Relaxed surfaces of Sc5Se2 (C2/c)

Miller indices refer to the conventional cell with roughly a = 15.2 Å, b = 6.3 Å, c = 6.5 Å, beta = 96.6°. A slab's termination, or an adsorbate's site, needn't be the most stable one. Unless it was free, the lattice is the bulk crystal's, which may come from another functional.

A (31-2) slab (40 Sc and 16 Se atoms), relaxed in r2SCAN:
56
Lattice="9.9217 0 0 2.2929 11.8969 0 0 0 26.3733" pbc="T T F"
Se 2.341 6.622 7.542
Sc 4.869 6.813 8.421
Sc 9.926 6.666 8.821
Se 4.854 4.134 8.97
Se 7.358 7.67 9.018
Sc 6.466 2.111 9.165
Sc 2.468 8.567 9.322
Sc 9.841 3.164 9.368
Sc 9.102 9.746 9.355
Sc 3.164 1.834 9.499
Sc 5.71 9.921 9.664
Se 8.023 0.09 9.999
Sc 2.596 5.312 10.042
Sc 7.213 5.061 10.183
Sc 0.697 0.329 10.829
Se 9.838 5.183 11.085
Sc 5.427 0.026 11.292
Sc 4.488 7.475 11.59
Sc 8.063 2.088 11.836
Sc 4.859 3.236 11.764
Sc 7.717 8.568 11.784
Se 2.87 9.612 11.787
Sc 11.005 7.458 11.961
Se 3.018 1.078 12.097
Sc 1.498 3.25 12.192
Sc 10.375 10.643 12.496
Se 6.094 5.541 12.64
Sc 5.247 10.342 12.849
Sc 8.641 5.707 13.525
Se 7.793 10.508 13.734
Sc 3.513 5.406 13.877
Sc 0.175 0.902 14.181
Se 8.577 3.074 14.277
Sc 2.883 8.591 14.412
Sc 3.531 2.064 14.538
Sc 6.736 0.916 14.61
Se 11.018 6.436 14.586
Sc 6.171 7.481 14.589
Sc 9.399 8.574 14.784
Sc 6.168 4.126 15.081
Se 4.05 10.866 15.288
Sc 0.976 3.823 15.545
Sc 6.674 10.988 16.191
Sc 11.292 10.736 16.331
Se 3.572 4.062 16.374
Sc 8.178 6.127 16.709
Sc 8.43 2.318 16.874
Sc 1.754 0.988 17.006
Sc 4.786 6.303 17.018
Sc 1.498 7.482 17.052
Sc 5.128 2.041 17.209
Se 6.74 0.018 17.404
Se 6.53 8.379 17.356
Sc 3.961 9.383 17.552
Sc 9.018 9.236 17.952
Se 11.547 9.427 18.831

A (51-1) slab (40 Sc and 16 Se atoms), relaxed in r2SCAN:
56
Lattice="9.0305 0 0 -2.5244 13.0712 0 0 0 24.6939" pbc="T T F"
Sc 5.785 9.138 7.614
Se 7.555 1.876 7.955
Se 2.481 2.712 7.968
Sc 2.001 5.343 8.109
Sc 3.886 12.625 8.154
Sc -0.591 7.491 8.42
Sc -0.491 10.699 8.618
Sc 5.533 6.274 8.665
Sc 0.86 0.761 8.754
Sc 5.037 2.579 8.816
Se 2.195 10.696 8.778
Sc 2.881 8.177 9.071
Se 6.036 11.399 9.188
Sc 8.043 4.192 9.277
Sc 1.381 12.844 10.168
Se 3.47 5.795 10.335
Sc 2.191 3.432 10.632
Sc 6.669 8.985 10.604
Se 7.3 6.33 10.755
Sc 6.859 1.193 10.922
Sc 4.017 10.881 10.944
Sc 0.96 6.391 10.986
Sc 1.036 9.783 11.236
Sc 5.542 4.363 11.324
Se 0.535 1.409 11.354
Sc -1.502 11.852 11.528
Se 4.35 1.991 11.589
Sc 3.765 7.817 12.128
Sc -0.394 3.612 12.566
Se -0.979 9.438 13.104
Sc 2.348 12.649 13.165
Se 2.835 10.02 13.34
Sc 6.858 7.066 13.37
Sc 2.334 1.646 13.458
Sc 8.383 0.549 13.75
Sc 2.41 5.038 13.708
Sc 5.542 10.237 13.772
Se 5.101 5.099 13.938
Sc 5.731 2.444 14.09
Sc 1.18 7.997 14.062
Se -0.1 5.634 14.359
Sc -0.535 11.656 14.526
Sc 4.358 7.238 15.417
Se 6.365 0.031 15.506
Sc 0.49 3.252 15.623
Se 1.175 0.733 15.916
Sc -1.667 8.85 15.878
Sc 2.51 10.668 15.94
Sc 6.868 5.156 16.029
Sc 3.861 0.731 16.076
Sc 3.961 3.938 16.274
Sc 5.991 11.876 16.54
Sc 1.369 6.086 16.585
Se 0.889 8.718 16.725
Se 4.846 9.553 16.739
Sc 6.616 2.291 17.079

A (312) slab (50 Sc and 20 Se atoms), relaxed in r2SCAN:
70
Lattice="11.0401 0 0 -3.1224 11.7066 0 0 0 26.3148" pbc="T T F"
Se 2.448 7.667 7.895
Sc 7.193 8.368 7.903
Se -1.202 8.552 7.984
Sc 2.986 1.755 8.19
Se 6.455 11.017 8.202
Sc 4.075 9.718 8.285
Sc 7.911 1.447 8.393
Se 5.441 0.445 8.53
Sc 7.959 5.125 8.544
Sc 0.233 6.28 8.642
Sc -0.544 3.158 8.693
Sc 4.975 6.368 8.694
Sc 0.864 9.915 9.068
Sc -2.157 10.736 9.396
Sc 5.417 3.175 9.966
Se 1.035 1.566 10.169
Sc 2.265 3.974 10.313
Se 8.244 3.181 10.398
Sc 8.879 7.8 10.542
Sc 2.901 8.006 10.544
Sc 6.047 9.296 10.581
Sc 9.538 0.726 10.893
Sc 3.532 0.842 11
Sc 3.268 11.162 10.979
Se 4.19 5.7 11.19
Se 0.404 7.136 11.237
Sc -0.944 4.829 11.38
Sc 6.918 5.414 11.618
Sc 0.51 9.599 12.298
Sc -2.647 10.338 12.623
Sc 7.14 2.299 12.733
Sc 1.119 2.482 12.761
Se 7.095 7.945 12.77
Se 3.268 9.258 12.878
Sc 4.227 3.747 13.034
Sc 1.574 5.733 13.281
Se 2.532 0.222 13.437
Se 9.745 1.535 13.545
Sc 4.681 6.998 13.553
Sc -1.34 7.181 13.582
Sc 5.325 10.848 13.692
Sc 2.168 11.588 14.017
Sc 9.922 4.066 14.697
Sc 6.744 4.651 14.935
Se 5.396 2.344 15.078
Se 1.61 3.78 15.125
Sc 2.268 8.638 15.314
Sc -0.59 10.024 15.336
Sc 7.303 8.754 15.422
Sc 10.794 0.184 15.734
Sc 2.899 1.474 15.771
Sc 7.961 1.68 15.772
Se 8.596 6.299 15.916
Sc 3.535 5.506 16.002
Se 4.765 7.915 16.146
Sc 0.383 6.305 16.348
Sc 4.834 10.45 16.919
Sc 1.813 11.272 17.247
Sc 0.825 3.112 17.621
Sc 6.344 6.322 17.622
Sc 5.567 3.2 17.673
Sc 8.881 4.355 17.771
Se 0.359 9.035 17.785
Sc -2.111 8.033 17.922
Sc -1.398 11.469 18.03
Sc 2.814 7.725 18.124
Se 7.263 10.17 18.112
Se 7.002 0.928 18.331
Sc 9.647 1.112 18.411
Se 3.352 1.813 18.42

A (511) slab (50 Sc and 20 Se atoms), relaxed in r2SCAN:
70
Lattice="9.0305 0 0 1.2264 14.1127 0 0 0 26.3273" pbc="T T F"
Se 4.563 11.028 7.981
Sc 3.767 1.853 8.101
Sc 8.331 7.78 8.069
Se 6.091 3.119 8.157
Sc 5.702 5.807 8.19
Se 8.68 10.523 8.264
Sc 7.863 0.976 8.363
Sc 8.493 4.386 8.543
Se 2.11 4.109 8.626
Sc 3.343 13.351 8.584
Sc 2.614 6.727 8.705
Sc 2.237 9.872 8.725
Sc 6.69 12.338 9.062
Sc 5.259 8.772 9.271
Sc 1.269 1.954 10.134
Sc 9.827 12.299 10.106
Sc 4.106 3.929 10.379
Se 9.667 7.503 10.397
Se 6.801 0.151 10.603
Se 4.516 6.608 10.665
Sc 7.2 2.894 10.818
Sc 7.218 6.399 10.778
Sc 8.082 9.702 10.81
Sc 4.248 11.306 10.824
Sc 4.127 0.554 10.867
Se 2.896 13.594 11.295
Sc 1.013 4.977 11.453
Sc 2.742 8.585 11.604
Sc 7.279 12.36 12.297
Sc 5.602 8.546 12.589
Sc 8.562 0.189 12.739
Se 5.279 3.443 12.74
Se 9.117 2.846 12.828
Sc 9.064 7.622 13.128
Sc 1.138 10.917 13.09
Sc 2.772 2.525 13.237
Sc 3.876 5.821 13.199
Se 3.824 10.597 13.499
Se 7.662 10 13.587
Sc 4.379 13.253 13.588
Sc 7.339 4.896 13.738
Sc 5.661 1.083 14.03
Sc 1.169 4.857 14.724
Sc 2.897 8.466 14.874
Se 2.24 13.962 15.033
Sc 8.693 2.136 15.503
Sc 4.859 3.74 15.517
Sc 5.722 7.043 15.549
Sc 5.74 10.549 15.509
Sc 8.814 12.889 15.461
Se 8.424 6.835 15.663
Se 6.14 13.291 15.724
Se 3.274 5.939 15.931
Sc 8.835 9.514 15.948
Sc 3.113 1.144 16.221
Sc 2.641 11.489 16.194
Sc 7.682 4.671 17.056
Sc 6.251 1.105 17.265
Sc 1.673 3.571 17.602
Sc 1.296 6.716 17.623
Sc 0.567 0.091 17.744
Se 1.801 9.334 17.702
Sc 4.447 9.056 17.785
Sc 5.078 12.467 17.964
Se 4.261 2.92 18.063
Sc 7.239 7.636 18.137
Se 6.85 10.323 18.17
Sc 9.173 11.589 18.226
Se 8.378 2.414 18.347
Sc 4.61 5.663 18.258

A (511) slab (80 Sc and 32 Se atoms), relaxed in r2SCAN:
112
Lattice="9.0305 0 0 1.2264 14.1127 0 0 0 33.5914" pbc="T T F"
Se 7.084 3.164 7.458
Se 3.164 4.141 7.804
Se 4.862 11.091 7.889
Sc 4.717 2.02 8.133
Sc 8.306 7.79 8.099
Sc 8.139 0.892 8.242
Sc 5.752 5.345 8.287
Se 8.89 10.52 8.258
Sc 2.479 10.078 8.497
Sc 3.683 13.474 8.508
Sc 9.014 4.744 8.598
Sc 2.579 6.6 8.686
Sc 6.959 12.405 9.03
Sc 5.28 8.728 9.215
Sc 1.687 2.2 9.7
Sc 10.07 12.288 10.163
Se 9.603 7.268 10.391
Sc 7.14 3.087 10.512
Sc 3.933 3.983 10.472
Se 7.074 0.207 10.567
Se 4.413 6.653 10.698
Sc 4.346 11.428 10.705
Sc 7.111 6.339 10.792
Sc 8.187 9.69 10.788
Sc 4.379 0.7 10.868
Se 3.058 13.93 11.182
Sc 2.655 8.709 11.407
Sc 0.956 4.87 11.654
Sc 7.373 12.412 12.256
Sc 5.584 8.534 12.521
Se 5.264 3.41 12.747
Sc 8.655 0.176 12.781
Sc 2.715 2.456 13.144
Se 9.002 2.831 13.066
Sc 9.065 7.618 13.117
Se 3.831 10.588 13.221
Sc 1.125 10.907 13.233
Sc 3.851 5.838 13.251
Sc 4.277 13.287 13.487
Se 7.642 9.99 13.555
Sc 7.282 4.877 13.829
Sc 5.648 1.095 14.075
Sc 2.941 8.541 14.74
Sc 1.219 4.698 14.904
Se 2.146 13.773 15.143
Sc 5.565 10.457 15.286
Sc 4.716 3.788 15.503
Sc 8.687 12.845 15.533
Se 8.48 6.764 15.611
Sc 5.766 7.066 15.624
Se 5.979 13.166 15.586
Sc 8.538 2.028 15.659
Sc 8.927 9.48 15.903
Se 3.26 6.115 15.972
Sc 2.95 1.1 16.242
Sc 2.516 11.398 16.459
Sc 7.594 4.733 17.133
Sc 5.934 0.918 17.35
Se 6.85 10.016 17.619
Sc 1.183 6.651 17.689
Sc 1.573 14.103 17.932
Se 4.132 2.965 18.005
Sc 4.345 9.065 17.967
Se 1.63 9.367 17.981
Sc 1.424 3.286 18.058
Sc 5.395 12.343 18.088
Sc 4.545 5.674 18.305
Se 7.964 2.358 18.448
Sc 8.892 11.433 18.688
Sc 7.169 7.59 18.852
Sc 3.236 0.924 19.517
Sc 2.828 11.255 19.762
Se 2.469 6.142 20.036
Sc 5.833 2.844 20.104
Sc 6.259 10.293 20.341
Sc 8.985 5.224 20.358
Se 6.28 5.543 20.371
Sc 7.396 13.675 20.448
Sc 1.045 8.514 20.474
Se 10.139 13.3 20.525
Sc 0.229 1.843 20.81
Se 4.846 12.721 20.845
Sc 4.526 7.597 21.07
Sc 2.738 3.719 21.335
Sc 9.155 11.261 21.938
Sc 7.455 7.422 22.185
Se 7.052 2.201 22.41
Sc 4.505 1.318 22.724
Sc 1.923 6.441 22.803
Sc 3 9.792 22.799
Sc 5.764 4.703 22.886
Se 5.698 9.478 22.893
Se 1.81 1.811 23.024
Sc 6.177 12.148 23.12
Sc 2.97 13.044 23.079
Se 9.538 8.863 23.2
Sc 9.071 3.843 23.428
Sc 8.423 13.931 23.891
Sc 4.83 7.403 24.377
Sc 3.152 3.726 24.561
Sc 7.532 9.531 24.905
Sc 1.097 11.387 24.993
Sc 6.428 2.657 25.084
Sc 7.631 6.053 25.095
Sc 0.745 1.126 25.349
Se 1.221 5.611 25.334
Sc 4.359 10.786 25.304
Sc 1.804 8.341 25.493
Sc 5.393 14.111 25.459
Se 5.249 5.04 25.703
Se 6.946 11.99 25.787
Se 3.027 12.967 26.134

A (421) slab (50 Sc and 20 Se atoms), relaxed in r2SCAN:
70
Lattice="11.0401 0 0 -4.1256 12.6574 0 0 0 26.2204" pbc="T T F"
Se -0.568 2.456 7.968
Sc 8.993 0.269 8.147
Sc 3.342 10.263 8.238
Se 1.069 6.225 8.46
Sc 7.936 3.526 8.674
Sc 3.711 6.868 8.69
Se 3.438 1.567 8.835
Sc 1.712 3.653 8.781
Sc 6.041 0.728 8.895
Se -2.047 10.562 8.922
Sc 6.262 9.872 8.967
Sc 1.017 0.392 9.077
Sc 6.87 6.444 9.776
Sc 0.86 8.478 9.817
Sc 4.803 3.823 10.001
Sc -0.976 5.739 10.221
Se 1.858 10.99 10.302
Se 7.861 1.654 10.624
Sc -0.572 12.001 10.747
Sc -0.581 2.512 10.771
Sc -2.35 8.803 10.862
Sc 4.475 11.793 10.929
Sc 2.039 5.642 11.132
Sc 3.737 8.852 11.098
Se 4.646 6.313 11.208
Sc 2.501 2.16 11.47
Se 6.305 9.866 11.702
Sc 7.658 4.023 11.885
Sc -3.597 12.244 12.185
Se 8.539 6.522 12.315
Sc 5.7 1.383 12.358
Se -0.956 10.105 12.812
Sc 0.066 7.55 12.894
Sc 1.785 10.668 12.965
Sc 4.456 4.476 13.132
Sc 6.138 7.587 13.088
Sc 8.809 1.395 13.256
Sc -0.512 4.513 13.326
Se 0.51 1.958 13.408
Se 2.055 5.542 13.906
Sc 4.894 10.68 13.863
Sc -0.975 12.476 14.036
Sc 2.937 8.04 14.335
Se 4.289 2.197 14.518
Sc -2.947 9.904 14.751
Se 5.948 5.75 15.012
Sc 6.857 3.211 15.122
Sc 8.556 6.421 15.089
Sc 6.119 0.27 15.292
Sc 1.904 3.26 15.359
Sc 0.135 9.551 15.449
Sc 0.126 0.062 15.474
Se 2.733 10.409 15.596
Se 8.736 1.073 15.919
Sc 0.53 6.324 16
Sc 5.791 8.24 16.219
Sc 9.734 3.585 16.403
Sc 3.724 5.619 16.444
Sc -1.463 11.671 17.143
Se 1.601 1.501 17.298
Sc 4.332 2.191 17.254
Sc 4.553 11.335 17.326
Sc -2.158 8.41 17.44
Se 7.156 10.496 17.385
Sc 6.884 5.195 17.53
Sc 2.658 8.537 17.546
Se -1.515 5.838 17.761
Sc 7.252 1.8 17.983
Sc 1.601 11.794 18.073
Se 0.122 9.607 18.252

A (51-2) slab (50 Sc and 20 Se atoms), relaxed in r2SCAN:
70
Lattice="9.9217 0 0 0.3124 14.1293 0 0 0 25.7694" pbc="T T F"
Se 3.041 12.915 7.647
Sc 5.401 11.721 7.759
Sc 9.777 3.093 7.968
Sc 1.275 5.876 7.999
Sc 7.876 5.646 8.234
Se 7.918 11.202 8.242
Sc 7.958 13.961 8.581
Se 4.347 9.397 8.689
Sc 4.517 6.76 8.823
Sc 4.398 0.4 8.987
Se 9.471 7.577 9.248
Sc 1.216 0.275 9.27
Sc 7.024 8.821 9.252
Sc 2.46 3.3 9.573
Se 4.953 4.244 9.723
Sc 2.014 8.47 9.847
Sc 7.37 3.003 9.916
Sc 3.39 11.631 10.101
Sc 9.795 11.467 10.157
Se 9.924 2.406 10.598
Sc 9.832 5.08 10.638
Sc 6.485 12.243 10.753
Se 6.173 0.793 10.941
Sc 6.519 5.915 11.152
Sc 8.734 0.139 11.494
Sc 3.273 5.667 11.503
Sc 4.528 8.631 11.518
Se 1.529 13.013 11.655
Se 6.944 9.716 11.806
Sc 9.344 8.503 11.875
Sc 3.644 0 12.069
Sc 4.986 2.983 12.222
Sc 1.693 2.793 12.606
Se 1.953 7.806 12.576
Sc 1.938 10.496 12.608
Sc 8.296 3.634 13.162
Se 8.281 6.323 13.194
Sc 8.541 11.336 13.164
Sc 5.248 11.146 13.547
Sc 6.277 0 13.701
Sc 0.89 5.627 13.894
Se 3.29 4.413 13.964
Se 8.705 1.116 14.114
Sc 5.706 5.498 14.252
Sc 6.961 8.463 14.266
Sc 1.5 13.991 14.276
Sc 3.715 8.215 14.618
Se 4.061 13.336 14.829
Sc 3.749 1.886 15.016
Sc 0.402 9.05 15.132
Se 0.31 11.724 15.172
Sc 0.439 2.662 15.612
Sc 6.844 2.498 15.668
Sc 8.22 5.66 15.922
Sc 2.864 11.127 15.854
Se 5.281 9.885 16.046
Sc 7.774 10.829 16.197
Sc 3.21 5.309 16.518
Se 0.763 6.552 16.522
Sc 9.018 13.854 16.499
Sc 5.837 13.729 16.783
Sc 5.717 7.37 16.947
Se 5.887 4.732 17.081
Sc 2.276 0.169 17.188
Se 2.316 2.927 17.528
Sc 2.358 8.483 17.535
Sc 8.959 8.253 17.77
Sc 0.457 11.036 17.801
Sc 4.833 2.409 18.011
Se 7.193 1.215 18.122
